Relaxed structures from a DFT study of Y on Ir's site at the top of the slip by 1/6[11-2] on (111) in Ir (Fm-3m)

They can include metastable forms and reference structures, such as a clean host or a free molecule. Learned potentials proposed many of the starting structures, and made any amorphous part.

A guest at one site (Ir119Y), relaxed in r2SCAN with the slip held:
120
Lattice="8.1569 -4.7094 0 0 9.4187 0 -0.571 1.2401 22.2693" pbc="T T T"
Ir 5.439 -1.571 1.069
Ir 1.36 0.785 1.069
Ir 4.077 0.785 1.072
Ir 6.799 0.784 1.07
Ir -0.002 3.14 1.072
Ir 2.718 3.139 1.072
Ir 5.439 3.14 1.072
Ir 1.36 5.496 1.07
Ir 4.079 5.495 1.068
Ir 6.798 5.494 1.07
Ir -0.001 7.849 1.068
Ir 2.719 7.847 1.073
Ir 4.077 -0.783 3.283
Ir 6.797 -0.784 3.29
Ir 0.001 1.571 3.282
Ir 2.719 1.569 3.295
Ir 5.435 1.571 3.28
Ir 1.361 3.923 3.282
Ir 4.077 3.923 3.281
Ir 6.798 3.924 3.289
Ir 0 6.279 3.285
Ir 2.719 6.279 3.291
Ir 5.439 6.279 3.283
Ir 1.361 8.634 3.282
Ir 6.801 -2.36 5.508
Ir 2.72 0.001 5.511
Ir 5.455 -0.008 5.479
Ir 6.794 2.347 5.5
Ir 1.36 2.356 5.512
Ir 4.079 2.354 5.51
Ir 0.008 4.705 5.503
Ir 2.72 4.728 5.48
Ir 5.43 4.71 5.501
Ir 1.357 7.07 5.508
Ir 4.079 7.073 5.502
Ir -0.019 9.407 5.474
Ir 5.439 -1.568 7.718
Ir 1.34 0.773 7.692
Ir 4.094 0.776 7.711
Ir 6.8 0.78 7.709
Ir 0.015 3.136 7.737
Ir 5.425 3.133 7.728
Ir 2.719 3.158 7.712
Ir 1.363 5.494 7.717
Ir 4.076 5.499 7.709
Ir 6.795 5.49 7.713
Ir -0.005 7.848 7.714
Ir 2.723 7.864 7.738
Ir 4.099 -0.839 9.948
Ir 6.792 -0.78 9.929
Ir -0.067 1.58 9.912
Ir 5.506 1.569 9.911
Ir 6.8 3.926 9.925
Ir 1.322 3.969 9.947
Ir 4.112 3.983 9.913
Ir 0.003 6.278 9.931
Ir 2.721 6.271 9.927
Ir 5.439 6.283 9.931
Ir 1.334 8.572 9.913
Y 2.722 1.571 10.074
Ir 0.805 0.466 12.228
Ir 4.818 2.781 12.236
Ir 4.867 -1.916 12.274
Ir 7.598 -1.903 12.258
Ir 6.221 0.471 12.259
Ir 7.585 2.812 12.259
Ir 0.774 5.172 12.274
Ir 3.519 5.153 12.259
Ir 6.228 5.162 12.259
Ir 2.15 7.532 12.257
Ir 3.574 0.37 12.382
Ir 2.108 2.911 12.382
Ir 7.59 -3.47 14.463
Ir 3.503 -1.143 14.525
Ir 6.224 -1.118 14.473
Ir 2.149 1.24 14.472
Ir 7.581 1.245 14.475
Ir 4.88 1.25 14.493
Ir 0.762 3.606 14.526
Ir 3.521 3.6 14.493
Ir 6.23 3.597 14.473
Ir 4.87 5.943 14.475
Ir 2.143 5.951 14.472
Ir 0.79 8.309 14.463
Ir 6.228 -2.687 16.689
Ir 2.144 -0.33 16.695
Ir 4.87 -0.33 16.698
Ir 7.58 -0.327 16.695
Ir 0.787 2.023 16.695
Ir 3.507 2.026 16.691
Ir 6.229 2.03 16.7
Ir 2.15 4.382 16.699
Ir 4.873 4.38 16.7
Ir 7.585 4.379 16.687
Ir 0.787 6.737 16.689
Ir 3.506 6.728 16.694
Ir 4.867 -1.902 18.909
Ir 7.583 -1.898 18.911
Ir 0.787 0.454 18.905
Ir 3.508 0.454 18.91
Ir 6.225 0.457 18.916
Ir 2.149 2.81 18.909
Ir 4.867 2.81 18.909
Ir 7.589 2.81 18.912
Ir 0.787 5.165 18.909
Ir 3.509 5.163 18.913
Ir 6.228 5.167 18.915
Ir 2.147 7.518 18.913
Ir 7.587 -3.469 21.125
Ir 3.507 -1.114 21.126
Ir 6.227 -1.115 21.124
Ir 2.147 1.241 21.122
Ir 4.864 1.242 21.128
Ir 7.587 1.241 21.126
Ir 0.79 3.595 21.124
Ir 3.506 3.591 21.125
Ir 6.226 3.595 21.126
Ir 2.148 5.948 21.124
Ir 4.867 5.95 21.126
Ir 0.79 8.304 21.126

A guest at one site (Ir119Y), relaxed in r2SCAN with the slip held:
120
Lattice="8.1569 -4.7094 0 0 9.4187 0 -0.571 1.2401 22.2693" pbc="T T T"
Ir 5.438 -1.57 1.069
Ir 1.359 0.785 1.071
Ir 4.077 0.786 1.062
Ir 6.798 0.785 1.068
Ir 0 3.139 1.061
Ir 2.719 3.138 1.062
Ir 5.438 3.14 1.071
Ir 1.359 5.495 1.069
Ir 4.079 5.495 1.067
Ir 6.798 5.494 1.061
Ir 0.001 7.85 1.06
Ir 2.717 7.849 1.061
Ir 4.096 -0.794 3.254
Ir 6.802 -0.785 3.287
Ir -0.001 1.572 3.285
Ir 2.719 1.57 3.285
Ir 5.434 1.566 3.287
Ir 1.36 3.944 3.255
Ir 4.073 3.923 3.289
Ir 6.78 3.915 3.255
Ir -0.001 6.283 3.288
Ir 2.721 6.283 3.287
Ir 5.441 6.276 3.286
Ir 1.36 8.632 3.284
Ir 6.81 -2.361 5.521
Ir 2.744 -0.014 5.468
Ir 5.44 -0.004 5.502
Ir 4.067 2.348 5.522
Ir 1.361 2.385 5.468
Ir 6.796 2.352 5.503
Ir 0.002 4.71 5.507
Ir 2.717 4.714 5.502
Ir 5.435 4.709 5.502
Ir 1.361 7.077 5.522
Ir 4.08 7.066 5.507
Ir -0.027 9.402 5.461
Ir 5.438 -1.57 7.732
Ir 4.127 0.784 7.734
Ir 6.795 0.783 7.726
Ir 5.439 3.14 7.725
Ir -0.021 3.182 7.735
Ir 2.743 3.183 7.733
Ir 1.359 5.494 7.732
Ir 4.075 5.494 7.726
Ir 6.749 5.493 7.725
Ir -0.026 7.807 7.726
Ir 2.746 7.809 7.737
Y 1.36 0.786 7.79
Ir 4.058 -0.77 9.939
Ir 6.797 -0.781 9.949
Ir 5.46 1.569 9.936
Ir 1.364 3.901 9.937
Ir 4.09 3.945 9.937
Ir 6.806 3.929 9.915
Ir -0.007 6.266 9.933
Ir 2.722 6.277 9.949
Ir 5.424 6.28 9.933
Ir -0.065 1.578 10.028
Ir 2.8 1.617 10.024
Ir 1.335 8.572 10.026
Ir 4.869 -1.896 12.265
Ir 7.581 -1.878 12.31
Ir 3.505 0.44 12.288
Ir 0.798 0.461 12.28
Ir 6.218 0.461 12.269
Ir 2.133 2.815 12.287
Ir 4.86 2.806 12.263
Ir 7.59 2.809 12.254
Ir 0.792 5.164 12.265
Ir 3.508 5.154 12.269
Ir 6.227 5.17 12.253
Ir 2.165 7.504 12.309
Ir 7.585 -3.472 14.477
Ir 3.511 -1.12 14.489
Ir 6.224 -1.112 14.478
Ir 2.148 1.24 14.48
Ir 4.866 1.241 14.473
Ir 7.586 1.243 14.467
Ir 0.786 3.601 14.488
Ir 3.508 3.594 14.474
Ir 6.227 3.596 14.467
Ir 2.149 5.947 14.477
Ir 4.87 5.947 14.467
Ir 0.785 8.304 14.476
Ir 6.225 -2.684 16.687
Ir 2.149 -0.331 16.689
Ir 4.866 -0.327 16.692
Ir 7.584 -0.326 16.689
Ir 0.788 2.025 16.688
Ir 3.51 2.026 16.687
Ir 6.227 2.026 16.684
Ir 2.149 4.378 16.69
Ir 4.868 4.38 16.686
Ir 7.584 4.378 16.684
Ir 0.788 6.734 16.689
Ir 3.508 6.731 16.689
Ir 4.867 -1.9 18.905
Ir 7.587 -1.9 18.903
Ir 0.787 0.456 18.902
Ir 3.506 0.456 18.906
Ir 6.228 0.457 18.907
Ir 2.147 2.808 18.904
Ir 4.867 2.811 18.906
Ir 7.586 2.81 18.905
Ir 0.789 5.164 18.904
Ir 3.508 5.164 18.907
Ir 6.226 5.164 18.904
Ir 2.148 7.519 18.906
Ir 7.586 -3.469 21.119
Ir 3.509 -1.115 21.119
Ir 6.226 -1.114 21.121
Ir 2.147 1.24 21.118
Ir 4.868 1.24 21.119
Ir 7.586 1.242 21.12
Ir 0.788 3.595 21.119
Ir 3.508 3.595 21.122
Ir 6.225 3.594 21.119
Ir 4.866 5.949 21.12
Ir 2.148 5.951 21.118
Ir 0.788 8.303 21.121

A guest at one site (Ir119Y), relaxed in r2SCAN with the slip held:
120
Lattice="8.1569 -4.7094 0 0 9.4187 0 -0.571 1.2401 22.2693" pbc="T T T"
Ir 4.099 0.773 1.031
Ir 1.359 5.517 1.032
Ir 6.778 5.483 1.034
Ir 5.441 -1.574 1.068
Ir 1.36 0.783 1.062
Ir 6.803 0.784 1.068
Ir -0.002 3.142 1.062
Ir 2.721 3.14 1.063
Ir 5.434 3.135 1.068
Ir 4.073 5.493 1.068
Ir -0.002 7.853 1.068
Ir 2.721 7.854 1.068
Ir -0.031 1.551 3.235
Ir 2.75 1.55 3.232
Ir 1.36 3.963 3.233
Ir 4.081 -0.786 3.286
Ir 6.808 -0.792 3.3
Ir 5.44 1.569 3.288
Ir 4.068 3.918 3.301
Ir 6.794 3.923 3.286
Ir 0 6.283 3.286
Ir 2.719 6.282 3.287
Ir 5.435 6.278 3.286
Ir 1.359 8.646 3.3
Ir 6.748 -2.354 5.518
Ir 2.745 -0.042 5.517
Ir 5.439 0 5.517
Y 1.358 2.354 5.509
Ir 4.127 2.354 5.52
Ir 6.799 2.355 5.519
Ir 5.436 4.708 5.516
Ir -0.025 4.752 5.516
Ir 2.743 4.752 5.518
Ir 1.36 7.065 5.518
Ir 4.079 7.064 5.518
Ir -0.025 9.376 5.518
Ir 5.435 -1.566 7.743
Ir 4.068 0.789 7.728
Ir 6.795 0.784 7.743
Ir 5.44 3.142 7.743
Ir 1.358 5.483 7.728
Ir 4.081 5.495 7.743
Ir 6.807 5.5 7.729
Ir 0.001 7.845 7.743
Ir 2.717 7.847 7.744
Ir 1.358 0.754 7.795
Ir -0.026 3.154 7.796
Ir 2.749 3.158 7.797
Ir 4.071 -0.785 9.943
Ir 5.436 1.575 9.947
Ir 6.804 3.925 9.941
Ir -0.004 6.273 9.943
Ir 2.723 6.275 9.946
Ir 5.441 6.284 9.942
Ir 6.781 -0.767 9.988
Ir -0.012 1.564 9.957
Ir 2.723 1.567 9.953
Ir 1.358 3.929 9.954
Ir 4.095 3.934 9.986
Ir 1.368 8.612 9.987
Ir 4.868 -1.901 12.265
Ir 7.587 -1.898 12.277
Ir 0.791 0.455 12.277
Ir 3.509 0.455 12.273
Ir 6.223 0.455 12.272
Ir 2.146 2.808 12.267
Ir 4.869 2.81 12.278
Ir 7.585 2.81 12.265
Ir 0.79 5.166 12.273
Ir 3.507 5.166 12.278
Ir 6.228 5.166 12.262
Ir 2.145 7.517 12.271
Ir 7.585 -3.47 14.47
Ir 3.507 -1.116 14.468
Ir 6.225 -1.114 14.473
Ir 2.15 1.241 14.472
Ir 4.866 1.241 14.474
Ir 7.584 1.24 14.469
Ir 0.791 3.596 14.471
Ir 3.508 3.595 14.471
Ir 6.228 3.595 14.469
Ir 2.148 5.949 14.472
Ir 4.866 5.95 14.471
Ir 0.788 8.304 14.475
Ir 6.227 -2.684 16.682
Ir 2.148 -0.329 16.684
Ir 4.868 -0.331 16.685
Ir 7.588 -0.33 16.681
Ir 0.788 2.026 16.68
Ir 3.506 2.026 16.685
Ir 6.227 2.026 16.683
Ir 2.146 4.378 16.684
Ir 4.866 4.379 16.684
Ir 7.586 4.38 16.684
Ir 0.788 6.735 16.683
Ir 3.507 6.734 16.683
Ir 4.865 -1.901 18.899
Ir 7.586 -1.899 18.9
Ir 0.789 0.455 18.901
Ir 3.509 0.454 18.899
Ir 6.226 0.456 18.9
Ir 2.148 2.81 18.899
Ir 4.869 2.809 18.899
Ir 7.585 2.812 18.898
Ir 0.788 5.165 18.9
Ir 3.509 5.165 18.902
Ir 6.224 5.164 18.897
Ir 2.148 7.521 18.898
Ir 7.586 -3.469 21.11
Ir 3.507 -1.115 21.117
Ir 6.227 -1.115 21.111
Ir 2.147 1.24 21.11
Ir 4.868 1.239 21.118
Ir 7.586 1.24 21.109
Ir 0.788 3.594 21.121
Ir 3.507 3.596 21.11
Ir 6.226 3.594 21.117
Ir 2.148 5.948 21.11
Ir 4.867 5.949 21.118
Ir 0.789 8.306 21.119

A guest at one site (Ir119Y), relaxed in r2SCAN with the slip held:
120
Lattice="8.1569 -4.7094 0 0 9.4187 0 -0.571 1.2401 22.2693" pbc="T T T"
Ir 1.329 0.767 1.017
Ir 4.109 0.768 1.016
Ir 2.72 3.176 1.017
Ir 5.441 -1.57 1.065
Ir 6.8 0.782 1.065
Ir 0.011 3.133 1.08
Ir 5.427 3.133 1.081
Ir 1.36 5.498 1.065
Ir 4.078 5.497 1.065
Ir 6.794 5.492 1.066
Ir -0.004 7.848 1.066
Ir 2.719 7.861 1.081
Ir 4.103 -0.829 3.297
Ir 6.797 -0.784 3.295
Ir -0.05 1.571 3.294
Y 2.719 1.569 3.296
Ir 5.489 1.57 3.296
Ir 6.798 3.925 3.296
Ir 1.333 3.967 3.295
Ir 4.104 3.968 3.295
Ir 0 6.28 3.296
Ir 2.719 6.279 3.295
Ir 5.438 6.278 3.296
Ir 1.335 8.59 3.294
Ir 6.796 -2.353 5.528
Ir 5.427 0.006 5.513
Ir 6.799 2.356 5.528
Ir -0.003 4.71 5.526
Ir 2.719 4.697 5.512
Ir 5.44 4.71 5.528
Ir 1.359 7.062 5.528
Ir 4.079 7.06 5.526
Ir 0.011 9.425 5.513
Ir 2.721 -0.038 5.578
Ir 1.329 2.375 5.579
Ir 4.107 2.372 5.579
Ir 5.433 -1.569 7.741
Ir 1.361 0.785 7.746
Ir 4.079 0.783 7.749
Ir 6.793 0.788 7.741
Ir 2.718 3.141 7.748
Ir 1.358 5.49 7.741
Ir 4.079 5.489 7.741
Ir 6.801 5.498 7.742
Ir 0.005 7.85 7.742
Ir -0.022 3.15 7.777
Ir 5.462 3.154 7.776
Ir 2.717 7.826 7.776
Ir 6.795 -0.784 9.946
Ir 2.72 1.572 9.942
Ir 6.799 3.926 9.944
Ir 0.003 6.279 9.946
Ir 2.718 6.276 9.944
Ir 5.439 6.281 9.946
Ir 4.078 -0.787 9.953
Ir 0 1.566 9.954
Ir 5.438 1.57 9.954
Ir 1.359 3.925 9.953
Ir 4.079 3.925 9.955
Ir 1.357 8.635 9.955
Ir 4.867 -1.901 12.266
Ir 7.586 -1.898 12.268
Ir 0.788 0.455 12.267
Ir 3.507 0.455 12.265
Ir 6.227 0.456 12.267
Ir 2.147 2.808 12.264
Ir 4.868 2.81 12.266
Ir 7.585 2.81 12.263
Ir 0.788 5.167 12.266
Ir 3.509 5.165 12.264
Ir 6.226 5.165 12.266
Ir 2.149 7.519 12.27
Ir 7.585 -3.469 14.466
Ir 3.508 -1.114 14.468
Ir 6.227 -1.115 14.467
Ir 2.148 1.242 14.464
Ir 4.866 1.241 14.467
Ir 7.587 1.24 14.467
Ir 0.791 3.595 14.464
Ir 3.505 3.593 14.464
Ir 6.226 3.594 14.467
Ir 2.148 5.949 14.465
Ir 4.867 5.95 14.467
Ir 0.789 8.304 14.467
Ir 6.225 -2.685 16.677
Ir 2.148 -0.33 16.679
Ir 4.869 -0.33 16.677
Ir 7.585 -0.33 16.679
Ir 0.789 2.025 16.678
Ir 3.507 2.025 16.677
Ir 6.228 2.025 16.677
Ir 2.148 4.38 16.678
Ir 4.868 4.38 16.679
Ir 7.584 4.379 16.675
Ir 0.789 6.737 16.678
Ir 3.507 6.736 16.676
Ir 4.867 -1.9 18.897
Ir 7.586 -1.899 18.89
Ir 0.789 0.455 18.89
Ir 3.507 0.456 18.89
Ir 6.228 0.455 18.898
Ir 2.148 2.81 18.901
Ir 4.866 2.811 18.891
Ir 7.586 2.81 18.897
Ir 0.789 5.164 18.89
Ir 3.508 5.164 18.891
Ir 6.226 5.164 18.899
Ir 2.148 7.521 18.899
Ir 7.566 -3.481 21.082
Ir 3.509 -1.109 21.117
Ir 6.23 -1.119 21.117
Ir 2.148 1.238 21.112
Ir 4.887 1.229 21.081
Ir 7.591 1.239 21.117
Ir 0.786 3.596 21.112
Ir 3.509 3.595 21.113
Ir 6.223 3.591 21.116
Ir 4.862 5.949 21.118
Ir 2.148 5.972 21.081
Ir 0.787 8.31 21.118

A guest at one site (Ir119Y), relaxed in r2SCAN with the slip held:
120
Lattice="8.1569 -4.7094 0 0 9.4187 0 -0.571 1.2401 22.2693" pbc="T T T"
Ir 5.438 -1.569 1.076
Y 1.36 0.785 1.076
Ir 4.128 0.785 1.075
Ir 6.798 0.784 1.075
Ir 5.438 3.14 1.076
Ir -0.026 3.184 1.075
Ir 2.744 3.182 1.075
Ir 1.36 5.494 1.075
Ir 4.078 5.494 1.075
Ir 6.747 5.494 1.076
Ir -0.025 7.806 1.076
Ir 2.745 7.805 1.077
Ir 4.067 -0.779 3.291
Ir 6.794 -0.784 3.305
Ir 5.441 1.571 3.305
Ir 1.359 3.912 3.29
Ir 4.081 3.926 3.305
Ir 6.808 3.931 3.29
Ir 0 6.276 3.304
Ir 2.719 6.275 3.305
Ir 5.436 6.282 3.304
Ir -0.031 1.587 3.357
Ir 2.751 1.589 3.356
Ir 1.358 8.597 3.355
Ir 2.721 -0.001 5.53
Ir 5.435 0.004 5.525
Ir 1.359 2.356 5.53
Ir 6.803 2.355 5.525
Ir -0.002 4.705 5.524
Ir 2.721 4.704 5.525
Ir 5.442 4.714 5.525
Ir 4.073 7.065 5.525
Ir -0.002 9.418 5.53
Ir 6.777 -2.343 5.56
Ir 4.098 2.366 5.56
Ir 1.36 7.041 5.559
Ir 5.436 -1.568 7.741
Ir 1.359 0.785 7.738
Ir 4.078 0.784 7.749
Ir 6.797 0.785 7.743
Ir 0 3.139 7.748
Ir 2.719 3.14 7.749
Ir 5.438 3.14 7.741
Ir 1.36 5.493 7.741
Ir 4.078 5.494 7.742
Ir 6.798 5.494 7.748
Ir 0 7.849 7.749
Ir 2.719 7.85 7.749
Ir 4.075 -0.787 9.945
Ir 6.795 -0.784 9.945
Ir 0.002 1.57 9.943
Ir 2.72 1.57 9.942
Ir 5.44 1.572 9.945
Ir 1.355 3.924 9.943
Ir 4.08 3.925 9.947
Ir 6.799 3.926 9.944
Ir 0.002 6.277 9.946
Ir 2.72 6.277 9.944
Ir 5.437 6.281 9.944
Ir 1.359 8.635 9.942
Ir 4.868 -1.901 12.261
Ir 7.588 -1.901 12.258
Ir 0.787 0.456 12.257
Ir 3.507 0.459 12.263
Ir 6.226 0.456 12.261
Ir 2.151 2.809 12.261
Ir 4.866 2.809 12.263
Ir 7.586 2.81 12.262
Ir 0.788 5.164 12.261
Ir 3.505 5.164 12.261
Ir 6.226 5.165 12.26
Ir 2.149 7.52 12.262
Ir 7.586 -3.469 14.46
Ir 3.509 -1.115 14.46
Ir 6.225 -1.114 14.462
Ir 2.148 1.241 14.461
Ir 4.869 1.24 14.461
Ir 7.586 1.241 14.461
Ir 0.789 3.594 14.461
Ir 3.51 3.596 14.465
Ir 6.225 3.594 14.459
Ir 4.865 5.949 14.46
Ir 2.148 5.951 14.459
Ir 0.788 8.303 14.461
Ir 6.227 -2.685 16.668
Ir 2.147 -0.33 16.668
Ir 4.868 -0.33 16.676
Ir 7.586 -0.331 16.668
Ir 0.789 2.025 16.679
Ir 3.507 2.025 16.669
Ir 6.227 2.025 16.676
Ir 2.148 4.38 16.669
Ir 4.866 4.38 16.677
Ir 7.586 4.38 16.668
Ir 0.789 6.736 16.677
Ir 3.507 6.734 16.675
Ir 4.871 -1.904 18.897
Ir 7.583 -1.898 18.892
Ir 3.527 0.444 18.861
Ir 0.789 0.453 18.892
Ir 6.232 0.454 18.897
Ir 2.15 2.81 18.893
Ir 4.863 2.806 18.897
Ir 7.584 2.815 18.897
Ir 0.788 5.187 18.862
Ir 3.502 5.164 18.898
Ir 6.207 5.153 18.861
Ir 2.15 7.525 18.898
Ir 7.555 -3.488 21.065
Ir 3.511 -1.116 21.114
Ir 6.238 -1.121 21.13
Ir 2.179 1.223 21.064
Ir 4.869 1.238 21.115
Ir 7.586 1.244 21.114
Ir 0.789 3.631 21.065
Ir 3.497 3.589 21.13
Ir 6.224 3.594 21.114
Ir 4.864 5.948 21.115
Ir 2.147 5.952 21.115
Ir 0.788 8.317 21.131
